Relaxed structures from a DFT study of N on O's site in ZrO2 (P21/c)

They can include metastable forms and reference structures, such as a clean host or a free molecule. Learned potentials proposed many of the starting structures, and made any amorphous part.

A periodic cell (NO95Zr48, charge +4, net moment 1 μB), relaxed in r2SCAN:
144
Lattice="-4.2817 -10.4501 -5.2588 4.2817 -10.4501 5.2588 -11.1779 5.2251 5.2588" pbc="T T T"
Zr -3.673 -10.264 -3.65
O -5.05 -9.089 -2.718
O -4.506 -11.766 -2.498
O -4.492 -6.574 -2.511
O -2.625 -9.554 -1.966
O -2.576 -14.739 -1.886
O -2.619 -4.36 -1.85
O -7.81 -9.558 -1.81
Zr -6.132 -10.67 -1.469
Zr -6.05 -5.436 -1.519
Zr -3.802 -13.274 -1.11
Zr -3.838 -8.063 -1.084
Zr -8.972 -8.029 -1.127
O -2.072 -12.13 -0.925
O -2.1 -17.384 -0.813
O -7.295 -12.159 -0.763
O -2.131 -6.961 -0.769
O -7.29 -6.915 -0.795
O -0.163 -19.606 -0.067
O -5.366 -14.4 -0.128
O -0.232 -14.416 -0.122
O -10.569 -9.184 -0.097
O -5.413 -9.183 -0.101
O -0.234 -9.18 -0.117
O -5.396 -3.953 -0.12
O -0.25 -3.997 -0.12
O -10.432 -3.875 -0.124
O -10.319 -6.543 0.022
O -4.93 -11.729 0.116
O -4.932 -6.517 0.118
N -12.587 -5.176 0.354
O -3.022 -13.937 0.748
O -3.029 -8.79 0.745
O -13.115 -3.95 0.655
O -8.247 -8.717 0.799
O -8.168 -3.5 0.822
O -3.06 -3.541 0.765
Zr -1.367 -18.031 1.097
Zr -6.479 -12.864 1.083
Zr -1.318 -12.831 1.091
Zr -6.502 -7.629 1.115
Zr -1.352 -7.614 1.12
Zr -6.46 -2.376 1.12
Zr -1.416 -2.42 1.111
Zr -11.5 -2.324 1.111
Zr -11.515 -7.844 1.184
O -12.758 -5.965 1.437
Zr 0.894 -15.475 1.527
Zr -4.212 -15.448 1.489
Zr -9.332 -10.287 1.523
Zr -4.249 -10.237 1.532
Zr 0.912 -10.227 1.541
Zr -9.379 -4.988 1.522
Zr -4.271 -5.018 1.526
Zr 0.904 -5.012 1.53
Zr -4.263 0.234 1.515
O -2.516 -16.532 1.81
O -2.532 -11.358 1.824
O -7.744 -6.149 1.836
O -2.53 -0.875 1.833
O -7.692 -11.412 1.87
O -2.574 -6.173 1.873
O -7.692 -0.875 1.86
O -5.809 -14.34 2.498
O -0.665 -14.323 2.497
O -10.914 -9.172 2.548
O -5.837 -9.121 2.52
O -0.657 -9.084 2.518
O -10.988 -3.878 2.494
O -5.835 -3.894 2.519
O -0.65 -3.86 2.5
O -5.829 1.369 2.524
O -5.322 -16.96 2.724
O -10.511 -11.814 2.734
O -0.19 -11.778 2.74
O -10.608 -6.591 2.736
O -5.386 -6.565 2.748
O -0.18 -6.522 2.736
O -10.482 -1.325 2.744
O -5.353 -1.336 2.746
O -5.343 -11.799 2.754
O -8.565 -14.634 3.313
O -3.466 -14.75 3.399
O -8.619 -9.578 3.436
O 1.667 -9.551 3.45
O -3.457 -9.501 3.396
O -8.674 -4.347 3.419
O -3.458 -4.279 3.364
O -8.612 1.043 3.428
Zr -6.833 -15.716 3.668
Zr -12.089 -10.676 3.743
Zr -1.754 -10.644 3.726
Zr -6.936 -5.446 3.742
Zr -1.786 -5.429 3.734
Zr -12.131 -0.288 3.725
Zr -6.92 -0.22 3.72
Zr -6.906 -10.666 3.752
Zr -12.039 -5.366 3.783
Zr 0.454 -13.289 4.13
Zr -9.851 -13.236 4.076
Zr -4.595 -13.239 4.146
Zr -4.702 -2.862 4.148
Zr -10.044 2.317 4.114
Zr -9.818 -8.074 4.185
Zr -4.681 -8.046 4.158
Zr 0.448 -8.042 4.159
Zr -9.823 -2.813 4.165
O 2.198 -12.208 4.436
O -8.136 -12.18 4.545
O -2.945 -12.118 4.495
O -8.142 -6.939 4.473
O -8.13 -1.697 4.453
O -3.039 -6.82 4.574
O -1.117 -9.16 5.149
O -6.275 -3.95 5.147
O -6.248 -9.159 5.151
O -10.916 -11.749 5.369
O -5.753 -11.673 5.39
O -0.603 -11.712 5.373
O -10.933 -6.482 5.378
O -5.805 -6.491 5.393
O -0.637 -6.493 5.368
O -10.955 -1.281 5.376
O -5.781 -1.276 5.371
O -10.972 3.937 5.393
O -3.888 -8.747 6.021
O -3.861 -3.635 5.988
O -9.049 1.902 5.965
O -9.066 -8.763 6.058
O 1.226 -8.716 6.06
O -9.083 -3.483 6.063
Zr -7.365 -2.393 6.345
Zr -7.374 -7.613 6.355
Zr -2.213 -7.595 6.388
Zr -5.081 -10.175 6.79
Zr -5.123 -5.018 6.792
O -8.529 -0.828 7.048
O -8.613 -11.498 7.12
O -8.548 -6.101 7.095
O -3.538 -6.322 7.408
O -6.742 -9.139 7.774
O -6.685 -3.904 7.773
O -6.236 -6.588 8.049
Zr -7.828 -5.44 8.997

A periodic cell (NO95Zr48, charge +2, net moment 1 μB), relaxed in r2SCAN:
144
Lattice="-4.2817 -10.4501 -5.2588 4.2817 -10.4501 5.2588 -11.1779 5.2251 5.2588" pbc="T T T"
Zr -3.37 -10.221 -3.71
O -4.957 -9.092 -2.745
O -4.483 -11.786 -2.513
O -4.483 -6.552 -2.507
O -7.753 -9.527 -1.862
O -2.64 -14.812 -1.815
O -2.639 -9.568 -1.807
O -2.614 -4.348 -1.823
Zr -6.05 -10.66 -1.536
Zr -6.058 -5.434 -1.523
Zr -3.835 -13.286 -1.11
Zr -8.966 -8.055 -1.102
Zr -3.833 -8.047 -1.097
O -2.085 -17.449 -0.833
O -7.249 -12.155 -0.791
O -2.118 -12.201 -0.824
O -2.105 -6.953 -0.808
O -12.417 -6.949 -0.803
O -7.289 -6.884 -0.741
O -0.222 -19.624 -0.096
O -5.412 -14.414 -0.111
O -0.233 -14.411 -0.121
O -10.54 -9.169 -0.108
O -5.4 -9.178 -0.12
O -0.273 -9.167 -0.127
O -10.549 -3.954 -0.113
O -5.375 -3.953 -0.123
O -0.235 -3.953 -0.117
O -4.917 -11.722 0.119
O -10.079 -6.493 0.128
O -4.925 -6.492 0.119
O -3.075 -13.965 0.799
O -8.187 -8.763 0.769
O -3.076 -8.704 0.821
O -8.17 -3.578 0.778
O -13.362 -3.482 0.814
O -3.05 -3.467 0.785
Zr -1.348 -18.061 1.113
Zr -1.382 -12.853 1.112
Zr -6.487 -12.839 1.114
Zr -11.644 -7.618 1.104
Zr -6.493 -7.623 1.112
Zr -1.36 -7.591 1.102
Zr -11.631 -2.401 1.109
Zr -6.473 -2.41 1.08
Zr -1.326 -2.392 1.093
Zr 0.764 -10.175 1.443
Zr -4.268 -15.466 1.523
Zr 0.912 -15.468 1.544
Zr -9.402 -10.213 1.53
Zr -4.255 -10.229 1.517
Zr -9.405 -5.018 1.549
Zr -4.224 -4.995 1.504
Zr 0.891 -5.01 1.529
Zr -4.247 0.215 1.516
O -2.554 -16.592 1.834
O -2.53 -11.33 1.821
O -12.832 -6.102 1.82
O -2.517 -6.078 1.811
O -7.66 -0.917 1.831
O -2.52 -0.886 1.8
O -7.7 -11.336 1.852
O -7.775 -6.271 2.031
O -5.841 -14.339 2.518
O -0.666 -14.323 2.507
O -10.99 -9.12 2.529
O -5.815 -9.102 2.51
O -0.709 -9.08 2.522
O -10.965 -3.906 2.515
O -5.834 -3.903 2.514
O -0.682 -3.872 2.508
O -5.824 1.336 2.51
O -5.374 -17.018 2.745
O -5.356 -11.798 2.745
O -0.18 -11.773 2.719
O -0.195 -6.566 2.745
O -5.332 -6.548 2.73
O -10.494 -1.363 2.743
O -5.331 -1.358 2.74
O -10.502 -11.795 2.753
O -10.518 -6.592 2.769
O 1.694 -9.657 3.308
O -8.683 -14.806 3.437
O -3.486 -14.774 3.404
O -3.498 -9.583 3.444
O -8.596 -9.43 3.436
O -8.594 -4.279 3.404
O -3.497 -4.332 3.432
O -8.619 0.875 3.446
Zr -6.936 -15.895 3.737
Zr -12.105 -10.693 3.727
Zr -6.917 -10.676 3.719
Zr -1.778 -10.68 3.739
Zr -12.113 -5.456 3.724
Zr -6.845 -5.355 3.695
Zr -1.763 -5.44 3.738
Zr -12.077 -0.238 3.743
Zr -6.896 -0.222 3.746
Zr 0.485 -13.266 4.13
Zr -4.653 -8.053 4.13
Zr 0.474 -8.086 4.134
Zr -9.824 -2.822 4.148
Zr -9.821 -13.258 4.16
Zr -4.69 -13.304 4.153
Zr -9.943 -8.09 4.168
Zr -4.658 -2.811 4.166
Zr -9.825 2.373 4.178
O 2.238 -12.18 4.342
O -2.958 -6.953 4.444
O -8.123 -12.153 4.458
O -2.971 -12.183 4.461
O -8.108 -1.72 4.459
O -8.404 -6.552 4.868
O -6.256 -9.186 5.125
O -1.107 -9.19 5.139
O -6.25 -3.937 5.151
O -5.829 -6.517 5.331
O -10.953 -11.72 5.386
O -5.775 -11.726 5.374
O -0.625 -11.728 5.358
O -11.028 -6.494 5.365
O -0.62 -6.52 5.367
O -10.946 -1.266 5.372
O -5.779 -1.254 5.384
O -10.925 3.971 5.391
O 1.257 -8.777 5.996
O -9.058 -8.701 6.072
O -3.946 -8.72 6.066
O -9.121 -3.468 6.064
O -3.934 -3.498 6.081
O -9.087 1.731 6.07
N -8.556 -6.123 6.176
Zr -7.218 -7.802 6.391
Zr -2.208 -7.625 6.365
Zr -7.371 -2.383 6.362
Zr -5.061 -10.286 6.792
Zr -5.131 -5.003 6.777
O -8.54 -11.329 7.082
O -3.439 -6.131 7.084
O -8.552 -0.877 7.076
O -6.641 -9.17 7.801
O -6.731 -3.903 7.771
O -6.369 -6.582 7.987
Zr -7.74 -5.368 9.086

A periodic cell (NO95Zr48, charge -1), relaxed in r2SCAN:
144
Lattice="-4.2817 -10.4501 -5.2588 4.2817 -10.4501 5.2588 -11.1779 5.2251 5.2588" pbc="T T T"
Zr -3.379 -10.234 -3.728
O -4.96 -9.103 -2.745
O -4.484 -11.794 -2.511
O -4.474 -6.57 -2.512
O -2.629 -14.798 -1.814
O -7.793 -9.592 -1.808
O -2.636 -9.576 -1.807
O -2.636 -4.355 -1.806
Zr -6.074 -10.661 -1.526
Zr -6.055 -5.45 -1.527
Zr -3.817 -13.277 -1.105
Zr -3.819 -8.059 -1.101
Zr -9.012 -8.002 -1.071
O -2.083 -17.416 -0.823
O -7.237 -12.2 -0.816
O -2.091 -12.185 -0.809
O -7.215 -6.982 -0.83
O -2.085 -6.967 -0.818
O -12.453 -6.942 -0.823
O -0.242 -19.632 -0.116
O -5.39 -14.408 -0.12
O -0.243 -14.404 -0.115
O -10.555 -9.219 -0.106
O -5.385 -9.185 -0.114
O -0.239 -9.181 -0.116
O -5.394 -3.961 -0.115
O -0.261 -3.958 -0.116
O -10.562 -3.9 -0.127
O -4.914 -11.72 0.122
N -10.074 -6.491 0.091
O -4.904 -6.493 0.119
O -3.066 -13.93 0.815
O -8.202 -8.729 0.822
O -3.062 -8.71 0.82
O -13.379 -3.479 0.826
O -8.215 -3.493 0.803
O -3.073 -3.482 0.822
Zr -1.333 -18.067 1.102
Zr -6.486 -12.845 1.107
Zr -1.338 -12.841 1.107
Zr -11.608 -7.588 1.079
Zr -6.492 -7.618 1.102
Zr -1.33 -7.615 1.099
Zr -11.636 -2.395 1.103
Zr -6.497 -2.397 1.102
Zr -1.339 -2.392 1.105
Zr -4.252 -15.457 1.519
Zr 0.901 -15.455 1.528
Zr -9.405 -10.23 1.525
Zr -4.251 -10.23 1.527
Zr 0.9 -10.229 1.527
Zr -9.429 -5.037 1.487
Zr -4.255 -5.007 1.529
Zr 0.91 -4.996 1.517
Zr -4.254 0.231 1.547
O -2.51 -16.539 1.801
O -7.675 -11.334 1.819
O -2.52 -11.321 1.817
O -12.843 -6.102 1.827
O -7.658 -6.094 1.812
O -2.518 -6.095 1.806
O -7.677 -0.876 1.809
O -2.525 -0.871 1.808
O -5.817 -14.33 2.51
O -0.674 -14.328 2.515
O -10.97 -9.105 2.519
O -5.825 -9.106 2.515
O -0.676 -9.105 2.514
O -10.992 -3.886 2.51
O -5.827 -3.88 2.516
O -0.673 -3.88 2.512
O -5.844 1.354 2.522
O -5.331 -17.017 2.693
O -10.5 -11.799 2.747
O -5.346 -11.791 2.747
O -5.34 -6.57 2.748
O -0.194 -6.574 2.739
O -10.501 -1.35 2.742
O -0.197 -11.793 2.752
O -10.508 -6.565 2.773
O -5.352 -1.347 2.751
O -3.495 -14.803 3.439
O -8.65 -9.576 3.449
O -3.5 -9.575 3.448
O 1.648 -9.58 3.449
O -3.5 -4.355 3.446
O -8.657 0.867 3.44
O -8.662 -14.799 3.455
O -8.656 -4.359 3.464
Zr -12.073 -10.666 3.728
Zr -6.925 -10.671 3.735
Zr -1.77 -10.668 3.74
Zr -12.08 -5.446 3.732
Zr -6.934 -5.444 3.731
Zr -1.767 -5.446 3.725
Zr -12.078 -0.222 3.731
Zr -6.922 -0.223 3.736
Zr -6.892 -15.915 3.761
Zr -9.835 -2.845 4.147
Zr -9.834 -13.29 4.156
Zr -4.686 -13.285 4.154
Zr 0.461 -13.282 4.161
Zr -9.845 -8.059 4.154
Zr -4.69 -8.055 4.156
Zr 0.467 -8.056 4.155
Zr -4.689 -2.838 4.16
Zr -9.843 2.386 4.161
O -8.118 -12.176 4.45
O -2.955 -12.187 4.44
O 2.19 -12.191 4.44
O -8.11 -6.97 4.443
O -2.956 -6.962 4.437
O -8.108 -1.744 4.443
O -6.268 -9.176 5.142
O -1.109 -9.18 5.145
O -6.262 -3.961 5.147
O -10.941 -11.712 5.377
O -5.781 -11.705 5.373
O -0.634 -11.717 5.382
O -10.942 -6.493 5.385
O -5.784 -6.495 5.379
O -0.625 -6.49 5.355
O -10.935 -1.265 5.37
O -5.777 -1.285 5.38
O -10.951 3.958 5.379
O -9.095 -8.709 6.08
O -3.937 -8.714 6.07
O 1.215 -8.704 6.077
O -9.096 -3.482 6.083
O -3.931 -3.496 6.076
O -9.097 1.721 6.054
Zr -7.361 -7.616 6.362
Zr -2.205 -7.614 6.358
Zr -7.358 -2.397 6.364
Zr -5.122 -10.227 6.784
Zr -5.113 -5.011 6.801
O -8.548 -11.318 7.073
O -8.554 -6.098 7.07
O -3.399 -6.117 7.078
O -8.543 -0.875 7.072
O -6.704 -9.111 7.768
O -6.707 -3.884 7.773
O -6.236 -6.572 8.002
Zr -7.797 -5.446 8.993
